Relaxed structures from a DFT study of gaseous SiCl(OMe)2; name: chlorodimethoxosilicon

They can include metastable forms and fragments. An ion may have rearranged or come apart. Learned potentials proposed many of the starting structures.

The neutral form of SiCl(OMe)2 (2 C, 1 Cl, 6 H, 2 O and 1 Si atoms, doublet), relaxed in ωB97X-D3(BJ):
12
pbc="F F F"
Si -0.51 -0.066 0.063
Cl -0.728 1.927 -0.495
C -0.112 -0.902 -2.488
O 0.256 -0.889 -1.115
H -0.166 0.116 -2.885
H -1.079 -1.394 -2.629
H 0.653 -1.459 -3.028
C 0.324 0.57 2.566
O 0.466 -0.173 1.362
H 0.295 1.643 2.359
H 1.187 0.347 3.193
H -0.587 0.281 3.098

The cation of SiCl(OMe)2 (2 C, 1 Cl, 6 H, 2 O and 1 Si atoms, charge +1, singlet), relaxed in ωB97X-D3(BJ):
12
pbc="F F F"
Si -0.172 -0.904 -0.296
Cl 0.167 -2.802 -0.606
C 2.225 -0.173 0.929
O 0.885 0.015 0.387
H 2.886 0.49 0.376
H 2.183 0.109 1.978
H 2.532 -1.212 0.817
C -2.174 0.981 -0.71
O -1.541 -0.333 -0.756
H -3.089 0.868 -0.134
H -2.397 1.257 -1.738
H -1.504 1.703 -0.246

The anion of SiCl(OMe)2 (2 C, 1 Cl, 6 H, 2 O and 1 Si atoms, charge -1, singlet), relaxed in ωB97X-D3(BJ):
12
pbc="F F F"
Si 0.338 -0.811 -1.133
Cl 0.053 -2.298 0.634
C 1.981 0.506 0.628
O 1.792 -0.106 -0.624
H 1.768 -0.193 1.445
H 3.027 0.832 0.704
H 1.329 1.379 0.749
C -2.101 0.126 -0.48
O -0.726 0.383 -0.495
H -2.439 -0.372 -1.404
H -2.647 1.074 -0.387
H -2.375 -0.521 0.363
